Relaxed structures: Cc Cu2SiS3(010) on Fm-3m PbTe(110)

3 cells of Cu2SiS3(010) on 4 of PbTe(110), with [001] along [001]; the film is strained by +4.5% and +2.2% in the plane and −2.6% along its normal. The learned potential PET-MAD placed the film on the substrate, for up to three pairs of terminations. DFT then relaxed up to 6 Å on each side of the interface, with the rest of the substrate held and the rest of the film rigid, and the same atoms of each slab alone.

The interface (48 Cu, 40 Pb, 72 S, 24 Si and 40 Te atoms), relaxed in r2SCAN+rVV10:
224
Lattice="0 6.5078 0 -18.4067 0 0 0 0 57.6" pbc="T T F"
Te -16.108 6.439 7.192
Te -11.507 6.439 7.192
Te -6.905 6.439 7.192
Te -2.303 6.439 7.192
Pb -16.107 3.416 7.369
Pb -11.506 3.416 7.369
Pb -6.904 3.416 7.369
Pb -2.302 3.416 7.369
Pb -13.805 6.506 9.3
Pb -9.204 6.506 9.3
Pb -4.602 6.506 9.3
Pb 0 6.506 9.3
Te -13.808 3.228 9.422
Te -9.206 3.228 9.422
Te -4.604 3.228 9.422
Te -0.003 3.228 9.422
Te -16.106 0 11.833
Te -11.504 0 11.833
Te -6.902 0 11.833
Te -2.301 0 11.833
Pb -16.106 3.254 11.833
Pb -11.504 3.254 11.833
Pb -6.902 3.254 11.833
Pb -2.301 3.254 11.833
Pb -13.805 0 14.134
Pb -9.203 0 14.134
Pb -4.602 0 14.134
Pb 0 0 14.134
Te -13.805 3.254 14.134
Te -9.203 3.254 14.134
Te -4.602 3.254 14.134
Te 0 3.254 14.134
Te -16.106 0 16.435
Te -11.504 0 16.435
Te -6.902 0 16.435
Te -2.301 0 16.435
Pb -16.106 3.254 16.435
Pb -11.504 3.254 16.435
Pb -6.902 3.254 16.435
Pb -2.301 3.254 16.435
Pb -13.805 0 18.736
Pb -9.203 0 18.736
Pb -4.602 0 18.736
Pb 0 0 18.736
Te -13.805 3.254 18.736
Te -9.203 3.254 18.736
Te -4.602 3.254 18.736
Te 0 3.254 18.736
Te -16.106 0 21.037
Te -11.504 0 21.037
Te -6.902 0 21.037
Te -2.301 0 21.037
Pb -16.106 3.254 21.037
Pb -11.504 3.254 21.037
Pb -6.902 3.254 21.037
Pb -2.301 3.254 21.037
Pb -13.805 0 23.337
Pb -9.203 0 23.337
Pb -4.602 0 23.337
Pb 0 0 23.337
Te -13.805 3.254 23.337
Te -9.203 3.254 23.337
Te -4.602 3.254 23.337
Te 0 3.254 23.337
Pb -6.897 3.245 25.377
Te -11.399 0.234 25.503
Te -6.999 6.487 25.626
Pb -11.823 3.241 25.72
Te -16.139 6.434 25.696
Te -2.177 6.38 25.669
Pb -16.085 3.145 25.821
Pb -2.234 3.074 25.835
Pb -4.565 6.154 27.617
Te -0.002 3.366 27.844
Pb -9.31 1.089 27.86
Pb -13.546 5.885 27.884
Te -13.845 2.785 28.059
Pb -17.928 0.175 28.285
Te -4.483 2.683 28.26
Te -10.448 4.897 28.362
S -7.607 3.754 30.335
Cu -12.856 1.782 30.416
S -10.551 1.847 30.373
S -4.374 6.141 30.448
S -1.53 1.569 30.477
Si -3.664 1.671 30.488
Cu -0.362 3.558 30.521
Si -9.724 3.849 30.534
S -16.528 3.984 30.581
Si -16.015 6.036 30.557
S -13.845 6.186 30.611
Cu -6.54 5.644 30.888
S -4.443 2.771 32.136
Cu -9.82 0.632 32.167
S -16.783 0.659 32.212
Cu -6.737 2.781 32.198
Cu -3.672 4.903 32.244
Cu -12.817 4.953 32.24
S -10.542 4.971 32.156
Cu -0.656 0.515 32.279
S -7.511 0.592 32.334
S -13.635 2.82 32.332
S -1.358 4.839 32.27
Cu -15.924 2.744 32.379
S -10.681 1.728 34.033
Cu -3.741 1.703 34.01
Si -12.788 1.847 34.016
Cu -9.845 3.875 34.018
Si -0.547 3.981 34.026
Cu -15.994 6.067 34.032
Si -6.666 6.163 34.031
S -1.367 1.841 34.112
S -16.836 3.935 34.096
S -7.483 4.011 34.091
S -4.55 6.059 34.051
S -13.622 6.21 34.096
S -16.831 0.644 35.846
Si -0.535 0.745 35.849
S -7.503 0.784 35.774
S -4.56 2.813 35.846
Si -6.671 2.914 35.849
S -13.639 2.954 35.774
S -10.696 4.982 35.846
Si -12.806 5.083 35.849
S -1.368 5.123 35.774
Cu -9.866 0.626 35.871
Cu -16.002 2.796 35.871
Cu -3.731 4.965 35.871
S -1.398 1.695 37.523
S -7.533 3.865 37.523
S -13.669 6.034 37.523
Cu -12.926 1.702 37.597
Cu -0.655 3.871 37.597
Cu -6.79 6.04 37.597
Cu -3.725 1.703 37.674
Cu -9.861 3.872 37.674
Cu -15.996 6.042 37.674
S -10.6 1.697 37.75
S -16.735 3.866 37.75
S -4.464 6.035 37.75
S -7.626 0.641 39.427
Cu -0.665 0.625 39.4
Si -9.736 0.745 39.423
S -13.762 2.81 39.427
Cu -6.8 2.795 39.4
Si -15.872 2.914 39.423
Cu -12.936 4.964 39.4
S -1.491 4.979 39.427
Si -3.601 5.083 39.423
S -16.709 0.785 39.499
S -4.438 2.954 39.499
S -10.573 5.124 39.499
S -1.492 1.728 41.233
Si -3.603 1.829 41.236
S -10.571 1.869 41.161
S -7.628 3.897 41.233
S -16.707 4.038 41.161
Si -9.738 3.999 41.236
S -13.764 6.067 41.233
Si -15.874 6.168 41.236
S -4.436 6.207 41.161
Cu -12.934 1.711 41.258
Cu -0.663 3.88 41.258
Cu -6.798 6.05 41.258
S -16.737 0.611 42.91
S -4.466 2.78 42.91
S -10.601 4.949 42.91
Cu -9.858 0.617 42.984
Cu -15.994 2.786 42.984
Cu -3.723 4.956 42.984
S -7.532 0.612 43.137
Cu -0.657 0.619 43.061
S -13.667 2.781 43.137
Cu -6.793 2.788 43.061
Cu -12.928 4.957 43.061
S -1.396 4.95 43.137
S -10.694 1.725 44.815
Cu -3.733 1.71 44.787
Si -12.804 1.829 44.81
S -16.83 3.895 44.815
Cu -9.868 3.879 44.787
Si -0.533 3.998 44.81
Cu -16.004 6.049 44.787
S -4.558 6.064 44.815
Si -6.669 6.168 44.81
S -1.37 1.87 44.886
S -7.505 4.039 44.886
S -13.641 6.208 44.886
S -16.835 0.664 46.591
S -7.488 0.792 46.555
Si -0.543 0.766 46.641
S -4.564 2.833 46.591
Si -6.678 2.935 46.641
S -13.623 2.962 46.555
S -10.7 5.003 46.591
Si -12.814 5.104 46.641
S -1.352 5.131 46.555
Cu -9.856 0.643 46.728
Cu -15.992 2.813 46.728
Cu -3.721 4.982 46.728
S -1.395 1.72 48.306
S -7.531 3.89 48.306
S -13.666 6.059 48.306
Cu -12.911 1.744 48.427
Cu -0.64 3.913 48.427
Cu -6.775 6.082 48.427
Cu -3.729 1.826 48.5
Cu -9.864 3.996 48.5
Cu -16 6.165 48.5
S -10.588 1.785 48.573
S -16.724 3.954 48.573
S -4.452 6.123 48.573
Si -9.576 0.323 49.67
Cu -0.316 0.274 49.655
Cu -6.452 2.443 49.655
Si -15.712 2.493 49.67
Cu -12.587 4.613 49.655
Si -3.441 4.662 49.67
S -7.626 0.61 50.31
S -13.762 2.78 50.31
S -1.49 4.949 50.31
S -16.651 0.797 50.397
S -4.38 2.966 50.397
S -10.515 5.135 50.397

The strained slab of Cc Cu2SiS3(010) alone (48 Cu, 72 S and 24 Si atoms), relaxed in r2SCAN+rVV10:
144
Lattice="0 6.5078 0 -18.4067 0 0 0 0 33.6" pbc="T T F"
S -10.52 1.854 6.728
S -16.656 4.024 6.728
S -4.384 6.192 6.728
S -1.488 1.671 6.825
S -7.624 3.84 6.826
S -13.76 6.009 6.826
Cu -12.603 1.349 7.443
Cu -0.332 3.518 7.443
Cu -6.467 5.687 7.443
Si -3.44 1.374 7.495
Si -9.575 3.543 7.495
Si -15.711 5.712 7.495
S -16.73 0.706 8.544
S -4.458 2.875 8.544
S -10.594 5.045 8.544
Cu -9.834 0.74 8.613
Cu -15.97 2.909 8.613
Cu -3.699 5.078 8.613
Cu -0.635 0.619 8.684
Cu -6.77 2.788 8.684
Cu -12.906 4.957 8.684
S -7.523 0.612 8.829
S -13.659 2.781 8.829
S -1.388 4.951 8.83
Cu -3.774 1.73 10.39
Cu -9.91 3.899 10.389
Cu -16.046 6.068 10.389
S -10.697 1.732 10.535
Si -12.81 1.836 10.508
S -16.832 3.902 10.535
Si -0.539 4.006 10.508
S -4.561 6.071 10.535
Si -6.674 6.175 10.508
S -1.352 1.865 10.579
S -7.488 4.034 10.579
S -13.623 6.203 10.579
S -7.506 0.773 12.247
S -13.641 2.942 12.247
S -1.37 5.111 12.247
S -16.834 0.632 12.318
Cu -9.869 0.615 12.343
Si -0.537 0.733 12.321
Cu -16.004 2.784 12.343
S -4.563 2.801 12.318
Si -6.673 2.902 12.321
S -10.698 4.971 12.318
Cu -3.733 4.953 12.343
Si -12.809 5.072 12.321
S -1.4 1.684 13.996
S -7.536 3.853 13.996
S -13.671 6.022 13.996
Cu -12.928 1.69 14.069
Cu -3.727 1.692 14.146
Cu -9.863 3.861 14.146
Cu -0.657 3.859 14.069
Cu -15.998 6.03 14.146
Cu -6.793 6.029 14.069
S -10.602 1.685 14.223
S -16.737 3.854 14.223
S -4.466 6.023 14.223
S -7.629 0.629 15.9
Cu -0.667 0.614 15.873
Si -9.739 0.733 15.896
S -13.764 2.798 15.9
Cu -6.803 2.783 15.873
Si -15.874 2.902 15.896
Cu -12.938 4.952 15.873
S -1.493 4.968 15.9
Si -3.603 5.071 15.896
S -16.711 0.773 15.972
S -4.44 2.943 15.972
S -10.576 5.112 15.972
S -10.573 1.857 17.634
S -16.709 4.027 17.634
S -4.438 6.196 17.634
Cu -12.937 1.699 17.73
S -1.495 1.717 17.706
Si -3.605 1.818 17.708
S -7.63 3.886 17.706
Cu -0.665 3.869 17.73
Si -9.741 3.987 17.708
Cu -6.801 6.038 17.73
S -13.766 6.055 17.706
Si -15.877 6.156 17.708
S -16.739 0.599 19.383
S -4.468 2.768 19.383
S -10.604 4.938 19.383
Cu -9.861 0.606 19.456
Cu -0.66 0.607 19.533
Cu -15.996 2.775 19.456
Cu -6.795 2.776 19.533
Cu -12.931 4.946 19.533
Cu -3.725 4.944 19.456
S -7.534 0.6 19.61
S -13.67 2.769 19.61
S -1.399 4.939 19.61
S -10.696 1.714 21.287
Cu -3.735 1.698 21.259
Si -12.807 1.817 21.283
S -16.832 3.883 21.287
Cu -9.871 3.868 21.259
Si -0.535 3.987 21.283
Cu -16.006 6.037 21.259
S -4.561 6.052 21.287
Si -6.671 6.156 21.283
S -1.372 1.858 21.359
S -7.508 4.027 21.359
S -13.643 6.197 21.359
S -7.49 0.781 23.028
S -13.626 2.95 23.028
S -1.354 5.119 23.028
S -16.838 0.652 23.063
Si -0.545 0.754 23.114
S -4.566 2.822 23.063
Si -6.681 2.924 23.114
S -10.702 4.991 23.063
Si -12.816 5.093 23.114
Cu -9.859 0.632 23.2
Cu -15.994 2.801 23.2
Cu -3.723 4.97 23.2
S -1.398 1.709 24.779
S -7.533 3.878 24.779
S -13.669 6.047 24.779
Cu -12.913 1.732 24.9
Cu -0.642 3.901 24.9
Cu -6.778 6.07 24.9
S -10.59 1.773 25.045
Cu -3.731 1.815 24.972
S -16.726 3.943 25.045
Cu -9.867 3.984 24.972
S -4.455 6.112 25.045
Cu -16.003 6.153 24.972
Si -9.579 0.312 26.142
Cu -0.318 0.263 26.128
Cu -6.454 2.432 26.128
Si -15.714 2.481 26.142
Cu -12.589 4.601 26.128
Si -3.443 4.65 26.142
S -7.628 0.599 26.782
S -13.764 2.768 26.782
S -1.493 4.937 26.782
S -16.653 0.785 26.87
S -4.382 2.954 26.87
S -10.518 5.124 26.87
